Relaxed structures: GaAs0.0625Sb0.9375/AlAs0.3125Sb0.6875 on In0.875Ga0.125As(110)

Each layer is strained to the substrate's lattice, and an alloy is one quasirandom cell.

Bulk GaAs0.0625Sb0.9375, strained in its (110) plane (GaAs0.0625Sb0.9375), relaxed in r2SCAN+rVV10:
{"group": "Pm", "cell": {"a": 8.642, "b": 8.531, "c": 12.064, "beta": 90.0}, "sites": [["As", "1a", 0.6252, 0, 0.8753], ["Ga", "1a", 0.3744, 0, 0.4998], ["Ga", "1a", 0.3863, 0, 0.9927], ["Ga", "1a", 0.8639, 0, 0.9929], ["Ga", "1a", 0.8743, 0, 0.4997], ["Ga", "1b", 0.3747, 0.5, 0.9996], ["Ga", "1b", 0.3767, 0.5, 0.5016], ["Ga", "1b", 0.8733, 0.5, 0.5014], ["Ga", "1b", 0.8741, 0.5, 0.9997], ["Ga", "2c", 0.1252, 0.2495, 0.7493], ["Ga", "2c", 0.1254, 0.248, 0.2474], ["Ga", "2c", 0.6252, 0.25, 0.2493], ["Ga", "2c", 0.6254, 0.2389, 0.7563], ["Sb", "1a", 0.1245, 0, 0.3756], ["Sb", "1a", 0.1251, 0, 0.8756], ["Sb", "1a", 0.6244, 0, 0.3755], ["Sb", "1b", 0.1244, 0.5, 0.8754], ["Sb", "1b", 0.1251, 0.5, 0.3753], ["Sb", "1b", 0.6245, 0.5, 0.8755], ["Sb", "1b", 0.6249, 0.5, 0.3755], ["Sb", "2c", 0.3772, 0.2478, 0.1232], ["Sb", "2c", 0.3773, 0.2481, 0.6278], ["Sb", "2c", 0.8732, 0.2481, 0.6276], ["Sb", "2c", 0.8733, 0.2479, 0.1234]]}

Bulk AlAs0.3125Sb0.6875, strained in its (110) plane (16 Al, 5 As and 11 Sb atoms), relaxed in r2SCAN+rVV10:
32
Lattice="8.5305 0 0 0 12.064 0 0 0 8.4795" pbc="T T T"
Al 4.278 0.022 1.064
As 2.135 4.535 1.108
As 6.399 4.526 1.094
Al 8.526 5.856 1.073
Sb 2.124 10.554 1.099
Sb 6.407 10.558 1.101
Al 8.515 0.099 1.182
Al 4.276 5.921 1.167
Al 2.03 3.024 3.084
Sb 4.277 1.603 3.163
As 8.507 1.61 3.159
Al 6.487 3.102 3.169
As 4.288 7.438 3.158
Sb 8.519 7.467 3.163
Al 2.247 8.898 3.179
Al 6.292 8.921 3.163
Al 0.001 0.122 5.171
Al 4.369 5.996 5.185
Al 4.264 0.049 5.295
Sb 2.135 4.527 5.273
As 6.391 4.515 5.262
Al 8.42 5.934 5.294
Sb 2.126 10.558 5.257
Sb 6.405 10.561 5.256
Sb 4.285 1.601 7.437
Sb 8.513 1.591 7.433
Al 6.391 3.208 7.425
Sb 4.284 7.455 7.432
Sb 8.514 7.453 7.442
Al 2.121 9.016 7.416
Al 6.412 9.043 7.432
Al 2.142 3.133 7.536

A superlattice of the two layers (32 Al, 12 As, 32 Ga and 52 Sb atoms), relaxed in r2SCAN:
128
Lattice="8.5305 0 0 0 12.064 0 0 0 34.2427" pbc="T T T"
Ga 4.273 0.034 1.121
Sb 2.112 4.503 1.121
Sb 6.418 4.494 1.066
Ga 4.27 6.014 1.107
Ga 8.525 6.046 1.137
Sb 2.112 10.604 1.103
Ga 8.523 0.123 1.192
Sb 6.419 10.604 1.151
Ga 6.49 2.956 3.235
Sb 4.263 7.553 3.246
As 0.002 1.528 3.26
Sb 4.26 1.523 3.275
Ga 2.038 2.964 3.27
Sb 0.003 7.56 3.277
Ga 2.134 9.088 3.257
Ga 6.397 9.074 3.283
Ga -0.001 0.105 5.323
Ga 4.265 0.024 5.429
Sb 2.116 4.511 5.415
Sb 6.414 4.509 5.39
Ga 4.264 6.034 5.399
Ga 0.001 6.052 5.425
Sb 2.115 10.594 5.411
Sb 6.415 10.595 5.421
Sb 0 1.522 7.584
Sb 4.266 1.528 7.587
Ga 2.127 3.047 7.598
Ga 6.404 3.05 7.586
Sb -0.001 7.542 7.588
Sb 4.266 7.547 7.585
Ga 2.114 9.09 7.585
Ga 6.416 9.089 7.59
Ga 4.266 0.021 9.741
Ga 8.53 0.103 9.842
Sb 2.116 4.505 9.787
Sb 6.414 4.505 9.784
Ga 4.265 6.031 9.77
Ga 0 6.05 9.75
Sb 2.115 10.594 9.758
Sb 6.415 10.595 9.758
Sb 4.265 1.507 11.901
As 8.529 1.512 11.914
Ga 2.039 2.944 11.931
Ga 6.491 2.947 11.938
Sb 4.266 7.557 11.916
Sb 8.529 7.565 11.894
Ga 2.134 9.087 11.911
Ga 6.396 9.087 11.906
Ga -0.001 0.124 13.995
Ga 0 6.043 14.025
Ga 4.265 6.013 14.047
Ga 4.266 0.04 14.073
Sb 2.113 4.5 14.072
Sb 6.418 4.497 14.095
Sb 2.114 10.597 14.068
Sb 6.416 10.595 14.059
Sb 4.262 1.576 16.219
Sb 0.003 7.472 16.209
Sb 4.262 7.484 16.247
Ga 2.114 9.038 16.204
Ga 6.416 9.023 16.182
Sb 0.004 1.561 16.259
Ga 2.132 3.117 16.322
Ga 6.399 3.108 16.355
Al -0.001 5.843 18.316
Sb 6.402 10.527 18.335
Al 4.27 12.055 18.319
As 2.135 4.523 18.368
As 6.399 4.524 18.412
Al 4.271 5.912 18.439
Sb 2.127 10.523 18.379
Al 8.522 0.056 18.465
Al 2.032 3.007 20.338
Sb 4.281 1.586 20.414
As 8.506 1.594 20.424
As 4.291 7.419 20.436
Sb 8.517 7.448 20.415
Al 2.25 8.866 20.45
Al 6.29 8.904 20.412
Al 6.487 3.092 20.459
Al 0.002 0.106 22.431
Al 4.264 0.034 22.55
Sb 2.135 4.51 22.526
As 6.392 4.502 22.542
Al 4.37 5.977 22.458
Sb 2.126 10.543 22.514
Sb 6.406 10.548 22.506
Al 8.42 5.919 22.552
Sb 4.285 1.58 24.697
Sb 8.515 1.569 24.692
Al 6.393 3.184 24.685
Sb 4.283 7.45 24.691
Sb 8.515 7.442 24.7
Al 2.119 9.007 24.677
Al 6.414 9.035 24.688
Al 2.141 3.111 24.783
Al 4.278 0.009 26.811
As 2.135 4.52 26.824
As 6.399 4.515 26.812
Al 8.527 5.843 26.811
Sb 2.125 10.538 26.843
Sb 6.408 10.542 26.846
Al 8.517 0.084 26.921
Al 4.276 5.904 26.891
Al 2.031 3.02 28.801
Sb 4.277 1.595 28.912
As 8.509 1.602 28.892
Al 6.487 3.093 28.873
As 4.287 7.415 28.884
Sb 8.521 7.44 28.915
Al 2.249 8.87 28.913
Al 6.292 8.89 28.901
Al 8.53 0.076 30.88
As 6.392 4.516 30.944
Al 4.37 5.998 30.925
Al 4.265 0.012 31.03
Sb 2.137 4.524 30.986
Sb 2.127 10.534 30.98
Sb 6.404 10.535 30.987
Al 8.421 5.93 31.069
Al 6.399 3.12 33.016
Sb 8.505 1.514 33.142
Sb 4.287 7.51 33.148
Sb 4.293 1.525 33.191
Al 2.133 3.022 33.162
Sb 8.509 7.505 33.201
Al 2.118 9.052 33.179
Al 6.413 9.094 33.217
